Relaxed surfaces of BaNb2O6 (Pmma)

Miller indices refer to the conventional cell with roughly a = 10.7 Å, b = 4.0 Å, c = 6.2 Å. A slab's termination, or an adsorbate's site, needn't be the most stable one. Unless it was free, the lattice is the bulk crystal's, which may come from another functional.

A (100) slab with CO added as an adsorbate (4 Ba, 1 C, 8 Nb and 25 O atoms), relaxed in r2SCAN with the first 20 atoms held:
38
Lattice="6.1631 0 0 0 7.8486 0 0 0 26.3041" pbc="T T F"
O 1.249 6.503 6.844
O 1.273 1.297 6.874
Ba 5.195 7.847 7.133
O 1.506 3.918 7.965
O 3.676 1.861 8.196
O 3.665 5.998 8.191
Nb 1.746 5.728 8.344
Nb 1.753 2.114 8.36
O 0.057 1.742 9.276
O 0.055 6.112 9.266
Nb 4.405 1.962 10.09
Nb 4.405 5.886 10.09
O 4.441 0 10.164
O 4.441 3.924 10.164
O 2.446 1.962 10.407
O 2.446 5.886 10.407
Ba 1.129 0 11.902
O 5.199 1.962 11.902
Ba 1.129 3.924 11.902
O 5.199 5.886 11.902
O 2.568 1.775 13.294
O 2.688 5.957 13.388
Nb 4.333 2.053 13.749
O 4.894 0.045 13.784
O 4.427 3.901 13.763
Nb 4.695 6.056 13.779
O 0.298 5.565 14.292
O 0.168 2.236 14.738
Nb 2.039 5.876 15.235
O 3.949 5.925 15.627
O 3.586 2.017 15.682
Nb 1.657 1.699 15.771
O 1.559 7.614 15.822
O 1.726 4.371 16.193
Ba 5.234 3.805 16.664
O 1.032 2.039 17.38
C 1.599 4.259 18.936
O 2.707 4.126 19.114

A (010) slab with H added as an adsorbate (4 Ba, 1 H, 8 Nb and 24 O atoms, net moment 1 μB), relaxed in RPBE with the first 21 atoms held:
37
Lattice="6.2464 0 0 0 10.7328 0 0 0 23.7403" pbc="T T F"
O 1.541 6.39 6.416
O 1.541 9.709 6.416
Ba 5.322 8.05 6.732
Nb 1.708 6.165 8.164
Nb 1.708 9.934 8.164
O 4.846 2.683 8.363
O 6.101 5.388 8.4
O 3.7 6.518 8.392
O 3.7 9.581 8.392
O 6.101 10.711 8.4
O 2.444 1.065 8.563
O 2.444 4.302 8.563
O 0.951 8.05 8.591
Nb 4.38 0.818 8.844
Nb 4.38 4.548 8.844
O 4.504 0.887 10.62
Ba 1.211 2.683 10.62
O 4.504 4.479 10.62
O 1.743 6.253 10.62
Ba 5.035 8.05 10.62
O 1.743 9.846 10.62
Nb 1.755 6.153 12.399
Nb 1.861 9.898 12.397
O 5.341 2.625 12.693
O 3.83 9.575 12.731
O 0.054 5.339 12.785
O 2.551 1.114 12.851
O 2.579 4.301 12.905
O 3.826 6.561 12.857
O 1.414 8.038 12.892
O 0.142 10.713 12.931
Nb 4.544 0.703 13.12
Nb 4.595 4.439 13.163
H 4.011 7.32 13.436
Ba 0.935 2.423 14.551
O 4.674 0.97 14.874
O 4.819 4.244 14.905

A (010) slab with H added as an adsorbate (4 Ba, 1 H, 8 Nb and 24 O atoms, net moment 0.9 μB), relaxed in RPBE with the first 21 atoms held:
37
Lattice="6.2464 0 0 0 10.7328 0 0 0 23.7403" pbc="T T F"
O 1.541 6.39 6.416
O 1.541 9.709 6.416
Ba 5.322 8.05 6.732
Nb 1.708 6.165 8.164
Nb 1.708 9.934 8.164
O 4.846 2.683 8.363
O 6.101 5.388 8.4
O 3.7 6.518 8.392
O 3.7 9.581 8.392
O 6.101 10.711 8.4
O 2.444 1.065 8.563
O 2.444 4.302 8.563
O 0.951 8.05 8.591
Nb 4.38 0.818 8.844
Nb 4.38 4.548 8.844
O 4.504 0.887 10.62
Ba 1.211 2.683 10.62
O 4.504 4.479 10.62
O 1.743 6.253 10.62
Ba 5.035 8.05 10.62
O 1.743 9.846 10.62
Nb 1.82 6.196 12.387
Nb 1.82 9.904 12.387
O 2.53 1.123 12.724
O 5.365 2.684 12.69
O 2.53 4.244 12.723
O 3.803 6.54 12.681
O 3.804 9.56 12.683
O 0.089 5.446 12.906
O 1.408 8.05 12.887
O 0.089 10.654 12.905
Nb 4.523 0.595 13.003
Nb 4.523 4.773 13.003
H 5.673 2.682 13.614
O 4.386 1.038 14.757
Ba 2.401 2.685 14.8
O 4.386 4.33 14.757

A (010) slab with H added as an adsorbate (4 Ba, 1 H, 8 Nb and 24 O atoms, net moment 1 μB), relaxed in RPBE with the first 21 atoms held:
37
Lattice="6.2464 0 0 0 10.7328 0 0 0 23.7403" pbc="T T F"
O 1.541 6.39 6.416
O 1.541 9.709 6.416
Ba 5.322 8.05 6.732
Nb 1.708 6.165 8.164
Nb 1.708 9.934 8.164
O 4.846 2.683 8.363
O 6.101 5.388 8.4
O 3.7 6.518 8.392
O 3.7 9.581 8.392
O 6.101 10.711 8.4
O 2.444 1.065 8.563
O 2.444 4.302 8.563
O 0.951 8.05 8.591
Nb 4.38 0.818 8.844
Nb 4.38 4.548 8.844
O 4.504 0.887 10.62
Ba 1.211 2.683 10.62
O 4.504 4.479 10.62
O 1.743 6.253 10.62
Ba 5.035 8.05 10.62
O 1.743 9.846 10.62
Nb 1.814 6.244 12.413
Nb 1.892 9.94 12.382
O 5.355 2.585 12.735
O 3.845 9.548 12.663
O 2.561 1.121 12.824
O 1.383 8.033 12.837
H 2.737 2.775 12.91
O 0.201 5.304 12.869
O 3.667 6.154 12.944
O 2.662 3.765 12.978
O 0.167 10.675 12.97
Nb 4.577 0.644 13.103
Nb 4.702 4.441 13.231
Ba 0.679 2.298 14.813
O 4.658 0.896 14.878
O 4.978 4.183 14.973

A (010) slab (4 Ba, 8 Nb and 24 O atoms), relaxed in RPBE with the first 21 atoms held:
36
Lattice="6.2464 0 0 0 10.7328 0 0 0 23.7403" pbc="T T F"
O 1.541 6.39 6.416
O 1.541 9.709 6.416
Ba 5.322 8.05 6.732
Nb 1.708 6.165 8.164
Nb 1.708 9.934 8.164
O 4.846 2.683 8.363
O 6.101 5.388 8.4
O 3.7 6.518 8.392
O 3.7 9.581 8.392
O 6.101 10.711 8.4
O 2.444 1.065 8.563
O 2.444 4.302 8.563
O 0.951 8.05 8.591
Nb 4.38 0.818 8.844
Nb 4.38 4.548 8.844
O 4.504 0.887 10.62
Ba 1.211 2.683 10.62
O 4.504 4.479 10.62
O 1.743 6.253 10.62
Ba 5.035 8.05 10.62
O 1.743 9.846 10.62
Nb 1.865 6.185 12.396
Nb 1.863 9.913 12.396
O 5.294 2.683 12.647
O 3.801 6.432 12.679
O 3.799 9.667 12.68
O 0.142 0.019 12.839
O 2.543 1.152 12.847
O 0.142 5.347 12.835
O 2.545 4.216 12.851
O 1.398 8.049 12.878
Nb 4.534 0.797 13.072
Nb 4.537 4.569 13.074
Ba 0.908 2.681 14.514
O 4.704 1.024 14.821
O 4.713 4.342 14.822

A (100) slab with OH added as an adsorbate (4 Ba, 1 H, 8 Nb and 25 O atoms, net moment 1 μB), relaxed in r2SCAN with the first 20 atoms held:
38
Lattice="6.1631 0 0 0 7.8486 0 0 0 26.3041" pbc="T T F"
O 1.249 6.503 6.844
O 1.273 1.297 6.874
Ba 5.195 7.847 7.133
O 1.506 3.918 7.965
O 3.676 1.861 8.196
O 3.665 5.998 8.191
Nb 1.746 5.728 8.344
Nb 1.753 2.114 8.36
O 0.057 1.742 9.276
O 0.055 6.112 9.266
Nb 4.405 1.962 10.09
Nb 4.405 5.886 10.09
O 4.441 0 10.164
O 4.441 3.924 10.164
O 2.446 1.962 10.407
O 2.446 5.886 10.407
Ba 1.129 0 11.902
O 5.199 1.962 11.902
Ba 1.129 3.924 11.902
O 5.199 5.886 11.902
O 2.607 2.021 13.259
O 2.645 5.772 13.369
O 4.826 0.011 13.71
Nb 4.417 1.891 13.757
O 4.427 3.927 13.787
Nb 4.569 5.995 13.763
O 0.144 5.49 14.363
O 0.083 2.358 14.468
O 1.625 7.79 14.987
Nb 1.93 5.781 15.332
Nb 1.726 1.778 15.455
O 3.71 1.88 15.615
O 1.91 3.962 15.647
O 3.827 5.974 15.642
Ba 5.351 3.842 16.59
O 0.946 6.068 17.046
O 0.981 1.812 17.064
H 0.674 6.982 17.204

A (100) slab with OH added as an adsorbate (4 Ba, 1 H, 8 Nb and 25 O atoms, net moment 1 μB), relaxed in HSE06+D4 with the first 20 atoms held:
38
Lattice="6.1631 0 0 0 7.8486 0 0 0 26.3041" pbc="T T F"
O 1.249 6.503 6.844
O 1.273 1.297 6.874
Ba 5.195 7.847 7.133
O 1.506 3.918 7.965
O 3.676 1.861 8.196
O 3.665 5.998 8.191
Nb 1.746 5.728 8.344
Nb 1.753 2.114 8.36
O 0.057 1.742 9.276
O 0.055 6.112 9.266
Nb 4.405 1.962 10.09
Nb 4.405 5.886 10.09
O 4.441 0 10.164
O 4.441 3.924 10.164
O 2.446 1.962 10.407
O 2.446 5.886 10.407
Ba 1.129 0 11.902
O 5.199 1.962 11.902
Ba 1.129 3.924 11.902
O 5.199 5.886 11.902
O 2.628 2.033 13.242
O 2.655 5.771 13.344
O 4.806 0.008 13.692
Nb 4.421 1.871 13.743
Nb 4.563 6.008 13.747
O 4.428 3.927 13.758
O 0.125 5.498 14.333
O 0.074 2.348 14.433
O 1.632 7.794 14.948
Nb 1.928 5.772 15.277
Nb 1.728 1.771 15.396
O 3.707 1.892 15.575
O 1.897 3.97 15.556
O 3.816 5.958 15.601
Ba 5.378 3.835 16.534
O 1.007 1.832 16.998
O 0.964 6.049 16.991
H 0.701 6.958 17.168

A (010) slab (4 Ba, 8 Nb and 24 O atoms), relaxed in r2SCAN with the first 6 atoms held:
36
Lattice="6.1634 0 0 0 10.5028 0 0 0 23.6484" pbc="T T F"
O 4.441 0.887 10.573
Ba 1.128 2.626 10.573
O 4.441 4.364 10.573
O 1.723 6.139 10.573
Ba 5.035 7.877 10.573
O 1.723 9.615 10.573
O 1.478 6.321 6.474
O 1.456 9.451 6.467
Ba 5.268 7.883 6.727
Nb 1.675 6.052 8.203
Nb 1.668 9.711 8.197
O 4.782 2.626 8.288
O 6.018 5.277 8.423
O 3.657 6.384 8.39
O 3.649 9.378 8.368
O 6.011 10.477 8.429
O 2.38 1.06 8.576
O 2.389 4.195 8.556
O 0.905 7.881 8.651
Nb 4.3 0.805 8.814
Nb 4.305 4.451 8.812
Nb 1.855 6.051 12.333
Nb 1.862 9.697 12.332
O 5.259 2.621 12.497
O 3.772 6.306 12.587
O 3.784 9.443 12.568
O 0.153 0.026 12.721
O 2.502 4.115 12.742
O 0.143 5.225 12.735
O 2.514 1.125 12.773
Nb 4.495 0.791 12.948
Nb 4.483 4.45 12.939
O 1.377 7.877 12.855
Ba 0.898 2.622 14.417
O 4.699 1.05 14.679
O 4.657 4.181 14.67

A (010) slab with H added as an adsorbate (4 Ba, 1 H, 8 Nb and 24 O atoms, net moment 1 μB), relaxed in r2SCAN with the first 15 atoms held:
37
Lattice="6.1634 0 0 0 10.5028 0 0 0 23.6484" pbc="T T F"
O 1.478 6.321 6.475
O 1.456 9.451 6.468
Ba 5.268 7.883 6.728
Nb 1.675 6.052 8.204
Nb 1.668 9.711 8.198
O 4.782 2.626 8.289
O 6.018 5.277 8.424
O 3.657 6.384 8.391
O 3.649 9.378 8.369
O 6.011 10.477 8.43
O 2.38 1.06 8.577
O 2.389 4.195 8.557
O 0.905 7.881 8.652
Nb 4.3 0.805 8.815
Nb 4.305 4.451 8.813
Ba 1.001 2.622 10.254
O 1.342 6.079 10.5
O 1.337 9.677 10.503
O 4.578 0.844 10.583
O 4.567 4.415 10.585
Ba 5.032 7.876 10.648
O 2.409 1.209 12.237
O 2.392 4.04 12.248
Nb 1.753 5.853 12.22
Nb 1.756 9.894 12.218
O 3.623 9.431 12.44
O 3.611 6.318 12.468
O 5.172 2.626 12.613
O 1.117 7.876 12.825
Nb 4.464 0.784 12.894
Nb 4.458 4.462 12.894
O 0.125 0.016 13.122
O 0.113 5.253 13.117
H 0.494 7.876 13.56
Ba 1.601 2.605 14.243
O 3.808 1.041 14.519
O 3.805 4.19 14.515

A (010) slab with H added as an adsorbate (4 Ba, 1 H, 8 Nb and 24 O atoms, net moment 1 μB), relaxed in r2SCAN with the first 15 atoms held:
37
Lattice="6.1634 0 0 0 10.5028 0 0 0 23.6484" pbc="T T F"
O 1.478 6.321 6.475
O 1.456 9.451 6.468
Ba 5.268 7.883 6.728
Nb 1.675 6.052 8.204
Nb 1.668 9.711 8.198
O 4.782 2.626 8.289
O 6.018 5.277 8.424
O 3.657 6.384 8.391
O 3.649 9.378 8.369
O 6.011 10.477 8.43
O 2.38 1.06 8.577
O 2.389 4.195 8.557
O 0.905 7.881 8.652
Nb 4.3 0.805 8.815
Nb 4.305 4.451 8.813
Ba 1.022 2.625 10.238
O 1.571 5.998 10.493
O 1.346 9.792 10.505
O 4.528 0.81 10.586
O 4.515 4.412 10.604
Ba 5.075 8.013 10.736
Nb 1.854 6.093 12.25
O 2.364 1.281 12.307
Nb 1.662 9.861 12.256
O 5.221 2.657 12.418
O 3.798 6.362 12.389
O 1.311 7.935 12.614
O 3.581 9.562 12.578
O 2.573 4.231 12.818
Nb 4.549 4.509 12.765
O 0.167 5.265 12.845
Nb 4.332 0.903 12.871
O 0.029 0.107 13.063
Ba 1.167 2.604 14.193
O 3.902 1.418 14.532
O 4.75 4.058 14.697
H 4.354 3.181 14.877

A (010) slab (4 Ba, 8 Nb and 24 O atoms), relaxed in r2SCAN with the first 15 atoms held:
36
Lattice="6.1634 0 0 0 10.5028 0 0 0 23.6484" pbc="T T F"
O 1.478 6.321 6.475
O 1.456 9.451 6.468
Ba 5.268 7.883 6.728
Nb 1.675 6.052 8.204
Nb 1.668 9.711 8.198
O 4.782 2.626 8.289
O 6.018 5.277 8.424
O 3.657 6.384 8.391
O 3.649 9.378 8.369
O 6.011 10.477 8.43
O 2.38 1.06 8.577
O 2.389 4.195 8.557
O 0.905 7.881 8.652
Nb 4.3 0.805 8.815
Nb 4.305 4.451 8.813
Ba 1.049 2.631 10.337
O 1.39 5.998 10.496
O 1.388 9.754 10.493
O 4.537 0.854 10.584
O 4.538 4.4 10.584
Ba 5.057 7.871 10.723
Nb 1.719 5.986 12.24
Nb 1.719 9.766 12.235
O 2.409 1.167 12.388
O 2.407 4.08 12.385
O 3.622 6.304 12.474
O 3.626 9.449 12.46
O 5.135 2.623 12.593
O 1.242 7.876 12.607
Nb 4.409 0.787 12.9
Nb 4.406 4.457 12.898
O 0.06 0.005 13.016
O 0.056 5.243 13.017
Ba 1.667 2.619 14.339
O 3.921 1.05 14.577
O 3.918 4.191 14.575

A (100) slab (4 Ba, 8 Nb and 24 O atoms), relaxed in r2SCAN+rVV10 with the first 16 atoms held:
36
Lattice="6.1464 0 0 0 7.8351 0 0 0 26.2471" pbc="T T F"
Nb 1.755 1.959 11.323
Nb 1.755 5.876 11.323
O 1.724 0 11.403
O 1.724 3.918 11.403
O 3.712 1.959 11.643
O 3.712 5.876 11.643
Ba 5.027 0 13.124
O 0.942 1.959 13.124
Ba 5.027 3.918 13.124
O 0.942 5.876 13.124
O 3.712 1.959 14.604
O 3.712 5.876 14.604
O 1.724 0 14.845
O 1.724 3.918 14.845
Nb 1.755 1.959 14.924
Nb 1.755 5.876 14.924
O 4.864 1.282 8.116
O 4.903 6.481 8.071
Ba 0.965 7.833 8.38
O 4.675 3.909 9.222
O 2.473 1.873 9.431
O 2.489 5.98 9.425
Nb 4.398 2.106 9.601
Nb 4.409 5.719 9.579
O 6.09 1.718 10.511
O 6.093 6.125 10.498
O 6.093 2.207 15.749
O 6.09 5.635 15.736
Nb 4.398 6.024 16.646
Nb 4.409 1.802 16.668
O 2.489 2.062 16.823
O 2.473 5.791 16.816
O 4.675 7.827 17.025
Ba 0.965 3.916 17.867
O 4.864 5.199 18.131
O 4.903 2.563 18.177

A (100) slab (2 Ba, 4 Nb and 12 O atoms), relaxed in r2SCAN+rVV10 with the first 7 atoms held:
18
Lattice="3.9176 0 0 0 6.1464 0 0 0 24.7665" pbc="T T F"
O 1.959 0 10.512
Nb 1.959 1.755 11.323
O 0 1.724 11.403
O 1.959 3.712 11.643
O 1.959 0.942 13.124
Ba 0 5.027 13.124
O 1.959 3.712 14.604
O 1.959 5.229 7.953
Ba 0 0.77 8.532
O 1.959 2.41 9.318
Nb 1.959 4.351 9.584
O 0 4.464 9.71
O 0 1.736 14.788
Nb 1.959 1.606 14.991
O 1.959 6.043 15.677
Nb 1.959 4.226 16.423
O 1.959 2.402 16.809
O 0 4.444 16.824

A (001) slab (8 Ba, 16 Nb and 48 O atoms), relaxed in r2SCAN+rVV10 with the first 28 atoms held:
72
Lattice="7.8351 0 0 0 10.4471 0 0 0 28.0929" pbc="T T F"
Nb 1.959 6.035 12.292
Nb 5.876 6.035 12.292
O 0 6.114 12.323
O 3.918 6.114 12.323
O 0 9.556 12.323
Nb 1.959 9.636 12.292
O 3.918 9.556 12.323
Nb 5.876 9.636 12.292
Ba 0 2.612 12.927
Ba 3.918 2.612 12.927
O 1.959 7.835 13.104
O 5.876 7.835 13.104
O 1.959 0 14.046
O 5.876 0 14.046
O 1.959 5.224 14.046
O 5.876 5.224 14.046
O 1.959 2.612 14.989
O 5.876 2.612 14.989
Ba 0 7.835 15.166
Ba 3.918 7.835 15.166
Nb 1.959 0.811 15.801
Nb 5.876 0.811 15.801
O 0 0.891 15.77
O 3.918 0.891 15.77
O 0 4.333 15.77
O 3.918 4.333 15.77
Nb 1.959 4.412 15.801
Nb 5.876 4.412 15.801
O 1.959 5.786 7.944
O 5.876 9.884 7.944
O 5.876 2.494 9.079
O 1.959 2.73 9.079
O 0.13 0.534 9.319
O 3.787 0.534 9.319
O 4.048 4.689 9.319
O 7.705 4.689 9.319
Ba 0 7.835 9.317
Ba 3.918 7.835 9.317
Nb 5.876 0.504 9.358
Nb 1.959 4.719 9.358
Nb 1.959 0.981 9.727
Nb 5.876 4.242 9.727
O 5.876 6.323 10.366
O 1.959 6.517 10.38
O 5.876 9.153 10.38
O 1.959 9.348 10.366
O 5.876 1.001 11.503
O 1.959 4.222 11.503
O 1.959 1.232 11.594
O 5.876 3.991 11.594
O 1.959 6.456 16.499
O 5.876 9.215 16.499
O 5.876 6.225 16.59
O 1.959 9.446 16.59
O 5.876 1.099 17.727
O 1.959 1.294 17.713
O 5.876 3.93 17.713
O 1.959 4.124 17.727
Nb 1.959 6.205 18.366
Nb 5.876 9.466 18.366
Nb 5.876 5.728 18.735
Nb 1.959 9.943 18.735
Ba 0 2.612 18.776
Ba 3.918 2.612 18.776
O 0.13 5.758 18.774
O 3.787 5.758 18.774
O 4.048 9.913 18.774
O 7.705 9.913 18.774
O 5.876 7.717 19.014
O 1.959 7.953 19.014
O 1.959 0.563 20.149
O 5.876 4.661 20.149

A (001) slab (4 Ba, 8 Nb and 24 O atoms), relaxed in r2SCAN+rVV10 with the first 16 atoms held:
36
Lattice="3.9176 0 0 0 10.4471 0 0 0 26.8162" pbc="T T F"
O 1.959 2.612 11.277
Ba 0 7.835 11.455
Nb 1.959 0.811 12.09
O 0 0.891 12.058
O 0 4.333 12.058
Nb 1.959 4.412 12.09
O 1.959 6.355 12.77
O 1.959 9.316 12.77
O 1.959 1.131 14.046
O 1.959 4.092 14.046
Nb 1.959 6.035 14.727
Nb 1.959 9.636 14.727
O 0 6.114 14.758
O 0 9.556 14.758
Ba 0 2.612 15.362
O 1.959 7.835 15.539
O 1.959 0.944 7.823
O 1.959 4.28 7.823
O 1.959 7.835 8.063
Nb 1.959 5.941 8.606
Nb 1.959 9.73 8.606
Ba 0 2.612 8.675
O 0 6.051 8.766
O 0 9.62 8.766
O 1.959 5.601 10.477
O 1.959 10.07 10.477
O 1.959 0.377 16.34
O 1.959 4.847 16.34
O 0 0.827 18.05
O 0 4.396 18.05
Ba 0 7.835 18.141
Nb 1.959 0.717 18.21
Nb 1.959 4.506 18.21
O 1.959 2.612 18.754
O 1.959 6.167 18.993
O 1.959 9.503 18.993

A (100) slab (4 Ba, 8 Nb and 24 O atoms), relaxed in r2SCAN+rVV10 with the first 22 atoms held:
36
Lattice="3.9176 0 0 0 6.1464 0 0 0 35.2136" pbc="T T F"
O 0 1.724 11.403
O 1.959 3.712 11.643
O 1.959 0.942 13.124
Ba 0 5.027 13.124
O 1.959 3.712 14.604
O 0 1.724 14.845
Nb 1.959 1.755 14.924
O 1.959 0 15.735
Nb 1.959 4.392 16.547
O 0 4.423 16.626
O 1.959 2.435 16.867
Ba 0 1.12 18.347
O 1.959 5.204 18.347
O 1.959 2.435 19.828
O 0 4.423 20.068
Nb 1.959 4.392 20.148
O 1.959 0 20.959
O 0 1.724 21.85
Nb 1.959 1.755 21.77
O 1.959 3.712 22.09
O 1.959 0.942 23.571
Ba 0 5.027 23.571
O 1.959 5.243 7.902
Ba 0 0.87 8.559
O 1.959 2.495 9.329
Nb 1.959 4.434 9.543
O 0 4.538 9.739
O 1.959 0.115 10.413
Nb 1.959 1.825 11.374
O 1.959 3.811 25.116
O 0 1.841 25.211
Nb 1.959 1.671 25.434
O 1.959 6.141 26.178
Nb 1.959 4.298 26.931
O 1.959 2.473 27.27
O 0 4.522 27.339

A (001) slab (12 Ba, 24 Nb and 72 O atoms), relaxed in r2SCAN+rVV10 with the first 44 atoms held:
108
Lattice="7.8351 0 0 0 10.4471 0 0 0 34.2393" pbc="T T F"
O 1.959 7.835 13.104
O 5.876 7.835 13.104
O 1.959 0 14.046
O 5.876 0 14.046
O 1.959 5.224 14.046
O 5.876 5.224 14.046
O 1.959 2.612 14.989
O 5.876 2.612 14.989
Ba 0 7.835 15.166
Ba 3.918 7.835 15.166
Nb 1.959 0.811 15.801
Nb 5.876 0.811 15.801
O 0 0.891 15.77
O 3.918 0.891 15.77
O 0 4.333 15.77
O 3.918 4.333 15.77
Nb 1.959 4.412 15.801
Nb 5.876 4.412 15.801
O 1.959 6.355 16.481
O 5.876 6.355 16.481
O 1.959 9.316 16.481
O 5.876 9.316 16.481
O 1.959 1.131 17.758
O 5.876 1.131 17.758
O 1.959 4.092 17.758
O 5.876 4.092 17.758
Nb 1.959 6.035 18.438
Nb 5.876 6.035 18.438
Nb 1.959 9.636 18.438
Nb 5.876 9.636 18.438
O 0 6.114 18.469
O 3.918 6.114 18.469
O 0 9.556 18.469
O 3.918 9.556 18.469
Ba 0 2.612 19.073
Ba 3.918 2.612 19.073
O 1.959 7.835 19.251
O 5.876 7.835 19.251
O 1.959 0 20.193
O 5.876 0 20.193
O 1.959 5.224 20.193
O 5.876 5.224 20.193
O 1.959 2.612 21.135
O 5.876 2.612 21.135
O 1.959 5.579 7.707
O 5.876 10.092 7.707
O 5.876 2.526 9.058
O 1.959 2.698 9.058
Nb 5.876 0.544 9.196
Nb 1.959 4.68 9.196
O 0.133 0.507 9.291
O 3.785 0.507 9.291
O 4.05 4.717 9.291
O 7.703 4.717 9.291
Ba 0 7.835 9.397
Ba 3.918 7.835 9.397
Nb 1.959 0.947 9.745
Nb 5.876 4.276 9.745
O 1.959 6.386 10.289
O 5.876 9.285 10.289
O 5.876 6.382 10.379
O 1.959 9.288 10.379
O 1.959 1.216 11.579
O 5.876 1.151 11.565
O 5.876 4.008 11.579
O 1.959 4.072 11.565
Nb 1.959 5.811 12.218
Nb 5.876 9.86 12.218
O 0.014 6.082 12.278
O 3.904 6.082 12.278
Nb 5.876 6.151 12.321
Nb 1.959 9.52 12.321
O 3.932 9.589 12.278
O 7.821 9.589 12.278
Ba 0 2.612 12.976
Ba 3.918 2.612 12.976
Ba 0 7.835 21.264
Ba 3.918 7.835 21.264
Nb 5.876 0.927 21.918
Nb 1.959 4.296 21.918
Nb 1.959 0.588 22.022
O 0.014 0.858 21.961
O 3.904 0.858 21.961
O 3.932 4.365 21.961
O 7.821 4.365 21.961
Nb 5.876 4.636 22.022
O 1.959 6.439 22.66
O 5.876 6.375 22.674
O 5.876 9.232 22.66
O 1.959 9.296 22.674
O 5.876 1.159 23.86
O 1.959 4.065 23.86
O 1.959 1.162 23.95
O 5.876 4.061 23.95
Nb 1.959 6.171 24.495
Nb 5.876 9.5 24.495
Ba 0 2.612 24.842
Ba 3.918 2.612 24.842
O 0.133 5.73 24.948
O 3.785 5.73 24.948
O 4.05 9.94 24.948
O 7.703 9.94 24.948
Nb 5.876 5.767 25.043
Nb 1.959 9.904 25.043
O 5.876 7.749 25.181
O 1.959 7.921 25.181
O 1.959 0.355 26.532
O 5.876 4.869 26.532

A (100) slab (8 Ba, 16 Nb and 48 O atoms), relaxed in r2SCAN+rVV10 with the first 40 atoms held:
72
Lattice="6.1464 0 0 0 7.8351 0 0 0 36.6943" pbc="T T F"
Ba 5.027 0 13.124
O 0.942 1.959 13.124
Ba 5.027 3.918 13.124
O 0.942 5.876 13.124
O 3.712 1.959 14.604
O 3.712 5.876 14.604
O 1.724 0 14.845
O 1.724 3.918 14.845
Nb 1.755 1.959 14.924
Nb 1.755 5.876 14.924
O 0 1.959 15.735
O 0 5.876 15.735
Nb 4.392 1.959 16.547
Nb 4.392 5.876 16.547
O 4.423 0 16.626
O 4.423 3.918 16.626
O 2.435 1.959 16.867
O 2.435 5.876 16.867
Ba 1.12 0 18.347
O 5.204 1.959 18.347
Ba 1.12 3.918 18.347
O 5.204 5.876 18.347
O 2.435 1.959 19.828
O 2.435 5.876 19.828
O 4.423 0 20.068
Nb 4.392 1.959 20.148
O 4.423 3.918 20.068
Nb 4.392 5.876 20.148
O 0 1.959 20.959
O 0 5.876 20.959
O 1.724 0 21.85
Nb 1.755 1.959 21.77
O 1.724 3.918 21.85
Nb 1.755 5.876 21.77
O 3.712 1.959 22.09
O 3.712 5.876 22.09
Ba 5.027 0 23.571
O 0.942 1.959 23.571
Ba 5.027 3.918 23.571
O 0.942 5.876 23.571
O 5.14 5.975 7.691
Ba 0.92 7.739 8.449
O 4.394 0.46 8.818
O 4.622 3.69 9.225
Nb 4.493 5.62 9.282
O 2.208 2.037 9.412
O 2.555 5.915 9.362
Nb 4.118 1.954 9.797
O 5.964 6.183 10.335
O 5.86 1.602 10.722
Nb 1.469 2.135 11.258
O 1.228 3.968 11.256
Nb 1.82 5.962 11.292
O 1.764 7.818 11.268
O 3.47 2.048 11.652
O 3.581 5.661 11.746
O 3.581 1.743 24.948
O 3.47 5.965 25.042
O 1.228 0.051 25.438
Nb 1.82 2.044 25.403
O 1.764 3.9 25.427
Nb 1.469 6.052 25.436
O 5.86 5.52 25.972
O 5.964 2.265 26.359
Nb 4.118 5.872 26.897
O 2.555 1.997 27.332
O 2.208 5.954 27.283
Nb 4.493 1.703 27.413
O 4.622 7.608 27.469
O 4.394 4.378 27.876
Ba 0.92 3.821 28.245
O 5.14 2.058 29.003
